Relaxed structures from a DFT study of an O vacancy holding one H in amorphous In-Ga oxide (In:Ga = 3:1)

They can include metastable forms and reference structures, such as a clean host or a free molecule. Learned potentials proposed many of the starting structures, and made any amorphous part.

A periodic cell (Ga18HIn54O107, charge +1), relaxed in r2SCAN:
180
Lattice="13.2832 0 0 0 13.2832 0 0 0 13.2832" pbc="T T T"
O 13.194 0.411 0.023
O 7.926 12.468 0.004
In 10.892 2.069 0.127
In 0.716 2.611 0.108
O 6.964 4.738 0.054
O 5.137 2.295 0.248
O 10.235 11.522 0.223
O 4.009 4.781 0.29
O 12.99 5.217 0.297
O 12.854 11.123 0.288
O 5.754 7.512 0.383
In 12.215 7.236 0.855
O 5.174 12.654 0.957
Ga 11.287 10.299 1.215
Ga 9.27 12.858 1.195
In 9.499 5.404 1.331
In 3.804 1.063 1.419
O 2.163 12.94 1.441
O 3.087 8.792 1.456
Ga 8.399 8.84 1.486
O 7.539 1.478 1.646
O 12.273 2.845 1.58
In 6.64 3.372 1.627
O 10.581 0.733 1.699
O 6.87 9.787 1.761
In 2.935 10.993 1.851
O 1.741 3.15 2.029
In 0.144 12.527 2.012
O 8.637 7.146 2.126
In 5.155 8.49 2.11
In 3.249 4.705 2.346
H 12.186 8.458 2.336
O 11.274 5.983 2.445
O 9.859 9.577 2.39
In 13.048 4.661 2.464
O 1.445 5.87 2.495
In 6.402 11.672 2.455
O 8.148 4.492 2.685
O 4.972 3.568 2.82
O 1.161 10.781 2.768
O 11.79 11.34 2.762
O 4.019 6.617 2.94
O 4.61 10.559 2.926
O 8.564 12.315 2.869
In 2.138 7.752 3.034
O 3.357 1.134 3.418
In 11.617 1.848 3.375
O 13.278 0.596 3.679
In 7.935 0.994 3.721
In 10.648 7.807 3.674
In 7.544 6.187 3.774
O 6.218 7.897 3.879
O 6.097 13.157 3.878
In 1.623 2.289 4.015
In 10.051 11.223 3.972
O 9.755 2.064 4.169
O 0.523 8.107 4.24
In 13.179 10.099 4.163
O 12.91 3.428 4.25
O 3.523 8.639 4.54
Ga 4.44 0.216 4.561
Ga 4.61 7.039 4.69
O 8.812 7.74 4.826
Ga 4.438 10.251 4.828
O 7.086 2.533 4.896
In 5.138 3.491 4.905
O 2.991 3.889 4.863
O 5.714 5.556 4.932
O 11.301 9.548 4.858
O 6.302 10.412 4.947
Ga 7.364 8.871 5.224
O 11.392 6.7 5.303
O 3.721 11.958 5.253
In 8.995 3.445 5.481
O 8.77 10.38 5.475
O 8.28 5.336 5.571
O 0.514 11.293 5.742
O 11.005 12.301 5.674
In 13.089 0.009 5.871
O 8.249 0.203 5.887
O 4.591 1.561 5.857
O 1.496 1.446 5.963
In 13.267 7.173 6.031
O 11.785 1.677 6.25
O 3.577 6.691 6.322
In 7.303 11.685 6.293
In 12.428 3.69 6.409
O 0.621 5.23 6.426
In 9.732 6.621 6.584
In 2.618 4.879 6.729
O 6.521 7.948 6.654
O 4.302 9.788 6.744
In 10.508 10.237 6.71
In 10.079 0.601 6.908
In 6.704 1.585 6.885
Ga 3.055 1.693 6.915
O 10.488 4.462 6.867
In 6.542 5.799 6.904
O 1.31 8.659 6.941
O 5.933 3.726 7.007
Ga 3.121 8.361 7.03
Ga 0.693 10.391 7.323
O 5.869 12.817 7.278
O 8.771 2.363 7.387
In 3.931 11.825 7.359
O 10.193 8.392 7.693
O 3.134 3.231 7.932
O 7.447 10.473 8.036
O 13.138 12.833 8.005
O 12.619 6.951 8.106
O 12.308 10.076 8.14
O 9.907 11.71 8.147
O 3.246 0.375 8.157
O 8.327 5.996 8.18
In 5.832 9.172 8.326
O 2.076 11.097 8.278
O 12.962 3.79 8.547
In 9.181 4.075 8.603
O 5.431 5.777 8.752
O 3.738 8.347 8.845
Ga 11.68 8.367 8.782
O 6.195 1.677 8.917
Ga 0.155 5.564 8.973
In 5.472 3.588 9.103
O 2.07 5.444 9.064
O 10.776 0.869 9.162
O 4.816 11.101 9.22
In 11.654 12.048 9.198
In 1.518 13.157 9.178
Ga 8.542 11.092 9.337
In 5.836 13.018 9.51
O 6.88 8.179 9.833
In 12.146 2.372 9.9
In 2.113 3.383 9.864
O 7.379 4.255 9.882
Ga 7.198 6.299 9.857
O 7.917 12.75 9.885
O 0.888 1.693 10.017
In 3.871 6.551 9.968
In 3.01 10.225 9.999
O 10.285 3.599 10.319
In 9.156 0.961 10.562
O 11.532 8.419 10.565
O 4.087 3.5 10.678
O 12.967 5.665 10.754
O 9.364 10.424 10.811
O 2.406 12.267 10.774
O 1.419 9.364 10.966
O 12.397 11.609 11.019
O 8.624 6.298 11.119
O 5.664 6.355 11.262
O 5.303 13.263 11.492
O 4.304 9.397 11.566
In 9.826 7.984 11.695
O 7.964 2.006 11.85
In 8.243 4.128 11.768
O 2.936 6.83 11.776
In 6.256 8.511 11.822
In 12.86 9.575 11.831
O 6.662 10.573 11.833
In 11.457 4.817 11.933
O 10.601 0.509 12.03
O 12.33 2.854 11.995
O 1.838 3.881 12.011
In 1.186 5.905 12.243
In 4.86 11.437 12.342
Ga 8.425 10.88 12.351
Ga 3.71 3.222 12.493
Ga 11.8 12.445 12.574
In 1.802 12.861 12.604
In 2.587 8.742 12.665
O 8.441 8.989 12.924
In 6.583 0.808 12.969
O 2.634 1.623 12.955
Ga 5.447 5.805 13.009
O 10.571 6.429 12.982
O 0.626 7.885 13.087
O 2.909 11.005 13.064
O 9.834 3.864 13.196
O 11.304 8.967 13.187

A periodic cell (Ga18HIn54O107, charge +1), relaxed in HSE06:
180
Lattice="13.2832 0 0 0 13.2832 0 0 0 13.2832" pbc="T T T"
O 13.201 0.405 0.032
O 6.926 4.704 0.022
In 10.89 2.085 0.119
In 0.713 2.61 0.102
O 5.122 2.271 0.248
O 10.27 11.535 0.243
O 4 4.767 0.281
O 13.005 5.215 0.294
O 12.875 11.127 0.289
O 5.73 7.507 0.377
In 12.23 7.227 0.852
O 5.199 12.649 0.954
Ga 11.306 10.303 1.224
Ga 9.289 12.847 1.196
In 9.534 5.409 1.346
In 3.813 1.022 1.401
O 2.17 12.915 1.447
O 3.085 8.779 1.453
Ga 8.421 8.845 1.512
O 12.275 2.849 1.564
In 6.626 3.383 1.622
O 10.539 0.783 1.696
O 7.505 1.497 1.657
O 6.887 9.773 1.809
In 2.924 10.962 1.853
O 1.724 3.163 2.036
In 0.154 12.521 2.025
O 8.683 7.152 2.148
In 5.16 8.482 2.114
In 3.25 4.704 2.335
O 11.299 5.97 2.442
H 12.179 8.428 2.36
O 9.88 9.589 2.407
In 13.066 4.651 2.459
O 1.455 5.863 2.514
In 6.403 11.663 2.457
O 8.132 4.523 2.648
O 4.985 3.616 2.828
O 1.163 10.789 2.786
O 11.802 11.343 2.769
O 4.017 6.612 2.945
O 4.609 10.555 2.916
O 8.579 12.324 2.87
In 2.15 7.739 3.041
O 3.38 1.137 3.394
In 11.607 1.862 3.35
O 13.252 0.603 3.665
In 7.936 1 3.713
In 10.656 7.821 3.678
In 7.554 6.189 3.775
O 6.226 7.877 3.874
O 6.11 13.145 3.871
In 1.628 2.28 3.997
In 10.064 11.23 3.982
O 9.759 2.067 4.189
O 12.895 3.42 4.241
In 13.19 10.099 4.176
O 0.552 8.121 4.252
Ga 4.452 0.218 4.548
O 3.548 8.637 4.529
Ga 4.614 7.032 4.691
O 8.816 7.744 4.832
Ga 4.449 10.25 4.826
O 7.086 2.526 4.897
In 5.144 3.496 4.906
O 2.997 3.864 4.867
O 11.31 9.568 4.864
O 5.716 5.556 4.952
O 6.309 10.401 4.961
Ga 7.362 8.862 5.229
O 11.395 6.734 5.309
O 3.748 11.959 5.252
In 8.98 3.442 5.492
O 8.778 10.392 5.48
O 8.281 5.335 5.561
O 0.496 11.307 5.746
O 10.995 12.32 5.682
O 4.596 1.561 5.843
In 13.082 0.02 5.871
O 8.242 0.208 5.91
O 1.508 1.42 5.918
In 13.271 7.18 6.034
O 11.798 1.681 6.292
O 3.549 6.69 6.311
In 7.306 11.684 6.295
In 12.408 3.704 6.396
O 0.611 5.234 6.395
In 9.73 6.622 6.572
In 2.597 4.874 6.697
O 6.516 7.94 6.655
O 4.297 9.79 6.745
In 10.508 10.234 6.713
O 10.475 4.472 6.849
In 10.078 0.622 6.893
In 6.7 1.584 6.883
Ga 3.05 1.698 6.887
In 6.545 5.792 6.91
O 1.31 8.677 6.925
O 5.941 3.722 7.014
Ga 3.115 8.362 7.026
Ga 0.693 10.406 7.324
O 5.872 12.81 7.278
O 8.773 2.379 7.389
In 3.934 11.828 7.356
O 10.211 8.383 7.68
O 3.094 3.235 7.897
O 7.436 10.476 8.037
O 13.155 12.826 8.01
O 3.228 0.374 8.122
O 12.652 6.971 8.117
O 12.311 10.076 8.136
O 8.326 5.99 8.175
O 9.925 11.686 8.165
In 5.824 9.175 8.311
O 2.082 11.099 8.278
O 12.91 3.819 8.525
In 9.192 4.085 8.603
O 5.431 5.761 8.758
O 3.733 8.346 8.836
Ga 11.685 8.37 8.784
O 6.172 1.669 8.9
Ga 0.148 5.563 8.982
In 5.499 3.586 9.114
O 2.06 5.429 9.074
O 10.775 0.876 9.182
O 4.804 11.115 9.22
In 11.669 12.06 9.188
In 1.526 13.184 9.172
Ga 8.546 11.086 9.329
In 5.847 13.016 9.504
O 6.831 8.175 9.829
In 12.139 2.399 9.884
In 2.137 3.385 9.853
O 7.394 4.259 9.888
Ga 7.196 6.303 9.859
In 3.863 6.558 9.947
O 7.92 12.743 9.876
O 0.881 1.731 9.959
In 2.995 10.242 10
O 10.305 3.65 10.31
In 9.167 0.915 10.591
O 11.508 8.433 10.566
O 4.093 3.456 10.67
O 12.967 5.663 10.76
O 9.306 10.404 10.821
O 2.362 12.283 10.781
O 1.412 9.4 10.991
O 12.344 11.594 11.022
O 8.604 6.319 11.131
O 5.639 6.356 11.258
O 5.345 13.238 11.492
O 4.269 9.405 11.552
O 2.915 6.834 11.744
In 9.824 7.979 11.715
O 7.978 1.999 11.841
In 8.245 4.126 11.771
In 6.191 8.492 11.806
In 12.847 9.577 11.829
In 11.466 4.818 11.934
O 6.626 10.52 11.931
O 12.328 2.855 11.987
O 1.842 3.867 12.005
O 10.608 0.515 12.051
In 1.189 5.891 12.23
Ga 8.396 10.855 12.364
In 4.853 11.442 12.353
Ga 3.705 3.201 12.49
Ga 11.806 12.444 12.585
In 1.79 12.845 12.622
In 2.574 8.732 12.658
In 6.598 0.81 12.975
O 2.619 1.611 12.971
Ga 5.434 5.796 13
O 10.586 6.426 12.981
O 8.487 9 12.962
O 0.634 7.864 13.082
O 2.924 11.011 13.073
O 9.833 3.878 13.194
O 11.335 8.964 13.207
O 7.954 12.472 13.274

A periodic cell (Ga18HIn54O107, charge +1), relaxed in r2SCAN:
180
Lattice="13.2832 0 0 0 13.2832 0 0 0 13.2832" pbc="T T T"
In 10.942 2.055 0.078
In 0.76 2.537 0.056
O 7.058 4.738 0.084
O 7.837 12.424 0.086
O 10.203 11.631 0.173
O 5.146 2.299 0.254
O 4.083 4.79 0.307
O 12.819 11.183 0.278
O 12.992 5.321 0.427
O 5.829 7.515 0.4
O 5.127 12.659 0.942
In 12.224 7.38 1.134
Ga 11.219 10.412 1.171
Ga 9.204 12.947 1.201
In 3.786 1.085 1.425
In 9.373 5.32 1.354
O 2.143 12.958 1.416
O 12.408 2.733 1.496
O 3.112 8.805 1.464
Ga 8.392 8.838 1.462
O 7.569 1.447 1.646
In 6.616 3.33 1.626
O 10.577 0.766 1.67
O 6.865 9.789 1.737
In 2.959 11.026 1.86
O 1.807 3.128 2.023
In 0.136 12.535 1.99
O 8.666 7.148 2.14
In 5.164 8.497 2.113
O 9.812 9.684 2.346
In 13.195 4.525 2.435
In 3.3 4.702 2.366
In 6.413 11.697 2.398
O 1.502 5.837 2.567
O 8.031 4.484 2.734
O 11.06 4.979 2.742
O 1.156 10.767 2.717
O 4.961 3.503 2.839
O 11.793 11.338 2.756
O 4.053 6.627 2.929
O 4.632 10.58 2.931
O 8.568 12.342 2.879
In 2.143 7.758 3.022
In 11.628 1.88 3.336
O 3.344 1.078 3.425
H 11.02 5.351 3.645
In 10.658 7.95 3.599
O 13.265 0.577 3.669
In 7.931 0.983 3.747
In 7.523 6.222 3.79
O 6.216 7.922 3.899
O 6.092 13.153 3.856
In 1.655 2.256 4.038
In 10.058 11.284 3.982
O 9.777 2.028 4.189
O 0.476 8.117 4.175
In 13.209 10.134 4.168
O 12.99 3.356 4.259
O 3.514 8.65 4.51
Ga 4.452 0.202 4.575
Ga 4.592 7.056 4.697
O 8.834 7.769 4.81
Ga 4.443 10.247 4.831
O 7.083 2.529 4.898
In 5.147 3.502 4.927
O 3.005 3.877 4.886
O 5.696 5.577 4.95
O 11.323 9.577 4.862
O 6.298 10.41 4.984
O 11.375 6.62 5.139
Ga 7.378 8.886 5.235
O 3.722 11.947 5.264
In 8.987 3.448 5.44
O 8.776 10.395 5.466
O 8.272 5.345 5.564
O 0.546 11.305 5.737
O 11.023 12.319 5.655
In 13.095 0.013 5.869
O 8.247 0.193 5.886
O 4.595 1.56 5.863
O 1.518 1.419 5.987
In 13.231 7.162 5.984
O 11.813 1.678 6.295
O 3.534 6.709 6.316
In 7.303 11.684 6.312
In 12.436 3.677 6.426
O 0.603 5.226 6.386
In 9.747 6.603 6.528
In 2.597 4.885 6.729
O 6.548 7.959 6.673
O 4.289 9.759 6.749
In 10.494 10.227 6.708
O 10.483 4.463 6.837
In 10.088 0.597 6.899
In 6.702 1.585 6.889
Ga 3.071 1.688 6.942
In 6.532 5.821 6.921
O 1.266 8.663 6.911
O 5.948 3.746 7.003
Ga 3.079 8.363 7.062
O 8.755 2.357 7.347
Ga 0.662 10.415 7.335
O 5.855 12.819 7.275
In 3.922 11.802 7.365
O 10.21 8.351 7.638
O 3.121 3.242 7.947
O 13.165 12.725 7.988
O 12.592 6.934 8.096
O 12.278 10.053 8.143
O 7.447 10.487 8.063
O 9.897 11.717 8.098
O 3.254 0.36 8.178
O 8.33 5.99 8.181
In 5.84 9.169 8.34
O 2.084 11.057 8.28
O 12.895 3.832 8.595
In 9.127 4.054 8.557
O 5.377 5.785 8.746
Ga 11.652 8.349 8.789
O 6.127 1.71 8.899
O 3.72 8.336 8.869
Ga 0.111 5.588 9.047
O 10.83 0.811 9.083
In 5.43 3.62 9.089
O 2.019 5.447 9.105
O 4.819 11.086 9.223
In 11.627 12.026 9.198
In 1.508 13.143 9.176
Ga 8.527 11.207 9.328
In 5.807 13.044 9.49
O 6.908 8.159 9.84
O 7.913 12.896 9.775
In 12.111 2.352 9.895
In 2.089 3.398 9.888
O 7.338 4.281 9.891
Ga 7.243 6.29 9.885
O 0.874 1.696 10.001
In 3.865 6.544 10.007
In 3.007 10.202 10.002
O 10.06 3.261 10.251
In 9.178 1.105 10.468
O 11.49 8.433 10.578
O 4.062 3.548 10.688
O 12.921 5.738 10.835
O 9.417 10.647 10.798
O 2.423 12.248 10.756
O 1.414 9.345 10.986
O 12.438 11.597 10.995
O 8.722 6.236 11.125
O 5.701 6.354 11.279
O 5.285 13.255 11.475
O 4.315 9.389 11.581
In 8.27 4.065 11.742
O 2.931 6.843 11.813
In 9.882 7.9 11.801
In 6.277 8.524 11.823
In 12.855 9.573 11.848
O 6.686 10.588 11.79
O 10.656 0.569 11.916
O 7.943 1.975 11.883
O 12.338 2.94 11.951
O 1.83 3.922 12.061
In 11.537 4.893 12.156
In 1.174 5.958 12.322
Ga 8.445 10.923 12.339
In 4.866 11.425 12.321
Ga 3.722 3.255 12.502
Ga 11.799 12.478 12.503
In 1.817 12.837 12.581
In 2.581 8.764 12.691
In 6.559 0.794 12.946
O 2.675 1.618 12.91
O 8.469 9.008 12.891
Ga 5.53 5.807 13.032
O 2.913 11 13.069
O 13.219 0.427 13.207
O 9.874 3.856 13.176
O 10.576 6.45 13.218
O 0.607 7.928 13.178
O 11.317 9.008 13.227

A periodic cell (Ga18HIn54O107, charge +1), relaxed in HSE06:
180
Lattice="13.2832 0 0 0 13.2832 0 0 0 13.2832" pbc="T T T"
In 0.75 2.526 0.05
O 7.006 4.707 0.049
In 10.925 2.071 0.067
O 7.869 12.429 0.08
O 10.24 11.635 0.193
O 5.125 2.276 0.262
O 4.062 4.779 0.291
O 12.844 11.195 0.284
O 13.016 5.326 0.437
O 5.789 7.513 0.383
O 5.153 12.647 0.938
In 12.245 7.39 1.136
Ga 11.244 10.411 1.182
Ga 9.237 12.915 1.204
In 3.795 1.03 1.403
In 9.416 5.333 1.377
O 2.148 12.925 1.423
O 12.4 2.741 1.475
O 3.107 8.79 1.462
Ga 8.414 8.844 1.484
In 6.599 3.347 1.622
O 10.537 0.814 1.663
O 7.521 1.472 1.663
O 6.88 9.775 1.778
In 2.947 10.987 1.862
O 1.787 3.147 2.035
In 0.148 12.519 2.009
O 8.676 7.148 2.144
In 5.169 8.487 2.114
In 3.298 4.709 2.345
In 13.217 4.515 2.436
O 9.832 9.69 2.361
In 6.414 11.683 2.404
O 1.511 5.834 2.592
O 8.023 4.516 2.697
O 11.086 4.979 2.749
O 1.161 10.767 2.741
O 11.802 11.338 2.764
O 4.976 3.576 2.851
O 4.051 6.63 2.934
O 4.629 10.572 2.921
O 8.586 12.348 2.883
In 2.156 7.748 3.036
In 11.622 1.891 3.314
O 3.371 1.093 3.398
H 11.05 5.37 3.638
In 10.682 7.965 3.612
O 13.243 0.581 3.653
In 7.934 0.988 3.735
In 7.531 6.224 3.79
O 6.221 7.907 3.896
O 6.105 13.138 3.85
In 1.663 2.253 4.024
In 10.072 11.288 3.994
O 9.78 2.042 4.19
O 0.504 8.123 4.197
In 13.221 10.126 4.186
O 12.984 3.344 4.252
O 3.534 8.65 4.51
Ga 4.463 0.207 4.559
Ga 4.595 7.052 4.699
O 8.841 7.77 4.809
Ga 4.457 10.249 4.83
O 7.082 2.521 4.894
In 5.153 3.511 4.931
O 3.011 3.848 4.907
O 11.332 9.593 4.869
O 5.697 5.583 4.973
O 6.31 10.401 4.993
O 11.384 6.645 5.155
Ga 7.38 8.876 5.238
O 3.751 11.951 5.262
In 8.971 3.444 5.443
O 8.786 10.401 5.473
O 8.272 5.343 5.554
O 0.529 11.316 5.74
O 11.018 12.337 5.66
O 4.601 1.56 5.848
In 13.091 0.022 5.865
O 8.248 0.194 5.897
O 1.53 1.392 5.943
In 13.241 7.163 5.997
O 11.823 1.68 6.324
O 3.505 6.709 6.306
In 7.309 11.685 6.309
In 12.413 3.687 6.418
O 0.593 5.222 6.374
In 9.744 6.597 6.516
In 2.581 4.88 6.707
O 6.551 7.955 6.678
In 10.493 10.215 6.713
O 10.464 4.464 6.822
O 4.292 9.765 6.75
In 10.091 0.608 6.89
In 6.698 1.584 6.883
Ga 3.068 1.697 6.912
In 6.531 5.817 6.93
O 1.268 8.68 6.901
O 5.958 3.742 7.006
Ga 3.077 8.371 7.053
O 8.75 2.362 7.337
Ga 0.665 10.431 7.338
O 5.864 12.817 7.274
In 3.932 11.811 7.362
O 10.229 8.334 7.626
O 3.088 3.245 7.921
O 13.19 12.717 7.991
O 3.237 0.363 8.142
O 12.627 6.952 8.114
O 12.283 10.051 8.139
O 7.441 10.502 8.066
O 9.922 11.694 8.11
O 8.323 5.978 8.178
In 5.84 9.181 8.326
O 2.097 11.06 8.276
O 12.825 3.858 8.581
In 9.114 4.047 8.55
O 5.349 5.762 8.739
Ga 11.657 8.35 8.791
O 6.104 1.708 8.88
O 3.714 8.343 8.857
O 10.84 0.806 9.088
In 5.441 3.618 9.096
O 2.001 5.426 9.128
Ga 0.099 5.581 9.062
O 4.814 11.104 9.223
In 11.65 12.038 9.184
In 1.522 13.169 9.17
Ga 8.537 11.22 9.32
In 5.829 13.048 9.487
O 6.864 8.153 9.833
O 7.931 12.914 9.755
O 0.864 1.728 9.947
In 12.1 2.37 9.879
In 2.109 3.393 9.884
O 7.335 4.292 9.9
Ga 7.246 6.294 9.892
In 3.854 6.558 9.982
In 2.998 10.219 9.998
O 10.032 3.233 10.225
In 9.193 1.1 10.483
O 11.47 8.438 10.579
O 4.063 3.488 10.686
O 9.359 10.635 10.809
O 2.387 12.264 10.762
O 12.915 5.732 10.851
O 1.409 9.385 11.006
O 12.388 11.581 10.999
O 8.71 6.251 11.137
O 5.676 6.356 11.267
O 5.337 13.232 11.477
O 4.281 9.399 11.563
In 8.262 4.064 11.748
O 2.912 6.849 11.78
In 9.884 7.896 11.819
In 6.214 8.506 11.805
In 12.845 9.576 11.839
O 10.655 0.574 11.933
O 7.951 1.975 11.887
O 12.321 2.942 11.939
O 6.65 10.537 11.882
O 1.824 3.903 12.06
In 11.563 4.896 12.192
In 1.181 5.946 12.31
In 4.858 11.431 12.329
Ga 8.415 10.899 12.352
Ga 3.714 3.226 12.504
Ga 11.802 12.481 12.512
In 1.798 12.812 12.598
In 2.571 8.757 12.683
O 2.656 1.601 12.929
O 8.51 9.015 12.922
In 6.578 0.798 12.963
Ga 5.507 5.799 13.015
O 2.928 11.002 13.077
O 13.227 0.426 13.204
O 9.873 3.88 13.171
O 10.598 6.455 13.224
O 0.617 7.91 13.167
O 11.35 9.013 13.237

A periodic cell (Ga18HIn54O107, charge +1), relaxed in r2SCAN:
180
Lattice="13.2832 0 0 0 13.2832 0 0 0 13.2832" pbc="T T T"
O 13.239 0.449 0.002
O 11.309 9.02 0.003
O 7.895 12.483 0.006
In 0.735 2.55 0.101
O 7.093 4.763 0.087
In 10.913 2.152 0.164
O 4.153 4.728 0.192
O 10.173 11.582 0.246
O 5.206 2.265 0.286
O 12.812 5.214 0.346
O 12.812 11.212 0.311
O 5.708 7.527 0.354
In 12.11 7.218 0.724
O 5.181 12.645 0.935
In 9.359 5.543 1.235
Ga 11.232 10.4 1.225
Ga 9.208 12.994 1.202
In 3.85 1.018 1.443
O 3.161 8.813 1.418
Ga 8.407 8.834 1.511
O 2.176 12.933 1.471
O 7.683 1.42 1.646
O 12.361 2.862 1.6
In 6.758 3.327 1.634
O 1.744 5.963 1.567
O 10.63 0.76 1.702
O 6.904 9.814 1.798
In 2.948 10.978 1.861
O 8.224 7.105 2.004
In 0.155 12.521 2.031
O 1.758 3.224 2.096
In 5.193 8.504 2.111
In 3.375 4.694 2.173
O 11.048 6.458 2.341
In 0.011 4.665 2.428
O 9.916 9.488 2.425
In 6.418 11.695 2.44
O 8.233 4.466 2.72
O 1.14 10.728 2.699
O 5.065 3.595 2.8
In 2.087 7.66 2.815
O 11.795 11.315 2.796
O 4.635 10.582 2.922
O 8.598 12.317 2.88
O 3.937 6.556 2.992
O 3.389 1.177 3.431
In 11.66 1.852 3.366
O 0 0.542 3.701
H 0.167 5.764 3.744
In 7.972 0.97 3.772
In 7.478 6.154 3.778
In 10.605 7.869 3.818
O 6.096 13.19 3.838
O 6.136 7.896 3.912
O 0.411 8.059 3.983
In 10.079 11.258 4.016
In 1.646 2.3 4.087
In 13.258 10.1 4.199
O 9.827 1.978 4.292
O 12.938 3.256 4.365
O 3.448 8.648 4.468
Ga 4.448 0.212 4.565
Ga 4.522 7.043 4.698
O 8.745 7.727 4.817
Ga 4.413 10.223 4.803
O 7.104 2.537 4.882
In 5.136 3.485 4.899
O 5.67 5.563 4.944
O 11.359 9.568 4.908
O 3.011 3.835 4.968
O 6.287 10.41 4.971
Ga 7.305 8.854 5.224
O 3.724 11.949 5.234
O 11.357 6.721 5.388
In 9.006 3.462 5.457
O 8.789 10.365 5.476
O 8.257 5.336 5.581
O 0.546 11.335 5.732
O 11.008 12.313 5.712
In 13.101 0.035 5.898
O 8.239 0.18 5.899
O 4.628 1.541 5.872
In 0.007 7.131 5.939
O 1.558 1.373 6.001
O 3.518 6.706 6.324
In 7.315 11.656 6.315
O 0.635 5.217 6.407
O 11.848 1.658 6.493
In 12.442 3.689 6.462
In 9.69 6.613 6.638
O 6.51 7.941 6.677
O 4.273 9.761 6.718
In 2.618 4.87 6.794
O 1.253 8.707 6.776
In 10.493 10.223 6.754
In 10.075 0.627 6.897
In 6.709 1.58 6.88
Ga 3.102 1.687 6.948
O 10.478 4.457 6.884
In 6.502 5.794 6.905
O 5.932 3.714 7.004
Ga 3.054 8.373 7.019
Ga 0.661 10.437 7.32
In 3.927 11.806 7.335
O 5.873 12.795 7.275
O 8.763 2.359 7.373
O 10.198 8.375 7.745
O 3.153 3.21 7.986
O 7.447 10.446 8.048
O 13.183 12.745 8.021
O 12.712 6.98 8.133
O 12.301 10.078 8.149
O 3.299 0.355 8.187
O 8.283 5.986 8.182
O 9.894 11.694 8.187
In 5.792 9.174 8.315
O 2.089 11.067 8.257
O 12.986 3.856 8.631
In 9.14 4.062 8.593
O 5.381 5.765 8.751
O 3.661 8.344 8.834
Ga 11.723 8.358 8.798
O 6.22 1.662 8.916
In 5.438 3.56 9.09
O 2.104 5.44 9.061
Ga 0.189 5.632 9.106
O 10.772 0.864 9.213
O 4.809 11.076 9.2
In 11.655 12.059 9.206
In 1.545 13.172 9.179
Ga 8.528 11.061 9.361
In 5.822 13.004 9.484
Ga 7.125 6.288 9.842
O 6.825 8.182 9.821
In 12.137 2.385 9.9
In 2.082 3.403 9.909
O 7.345 4.239 9.877
O 7.901 12.706 9.95
O 0.882 1.691 10.026
In 3.821 6.559 9.986
In 2.984 10.217 9.986
O 10.263 3.652 10.322
In 9.147 0.932 10.588
O 11.528 8.443 10.587
O 4.074 3.419 10.674
O 9.31 10.336 10.836
O 2.4 12.258 10.776
O 13.101 5.713 10.897
O 1.386 9.398 10.984
O 8.546 6.33 11.083
O 12.329 11.617 11.052
O 5.646 6.341 11.246
O 4.28 9.411 11.537
O 5.269 13.259 11.461
In 9.729 8.041 11.58
In 8.299 4.135 11.724
O 7.958 2.018 11.841
O 2.887 6.853 11.788
In 6.216 8.517 11.807
In 11.482 4.853 11.894
In 12.84 9.602 11.873
O 6.648 10.563 11.879
O 12.332 2.871 11.986
O 10.575 0.565 12.095
O 1.868 3.861 12.101
In 4.837 11.434 12.321
Ga 8.414 10.877 12.399
Ga 3.766 3.159 12.481
In 1.296 5.872 12.614
Ga 11.781 12.509 12.591
In 1.817 12.847 12.617
In 2.571 8.756 12.655
O 10.485 6.478 12.84
In 6.574 0.791 12.908
O 2.692 1.595 12.994
Ga 5.564 5.799 12.996
O 8.463 9.009 12.959
O 2.899 11.012 13.07
O 9.849 3.923 13.21
O 0.58 7.991 13.189
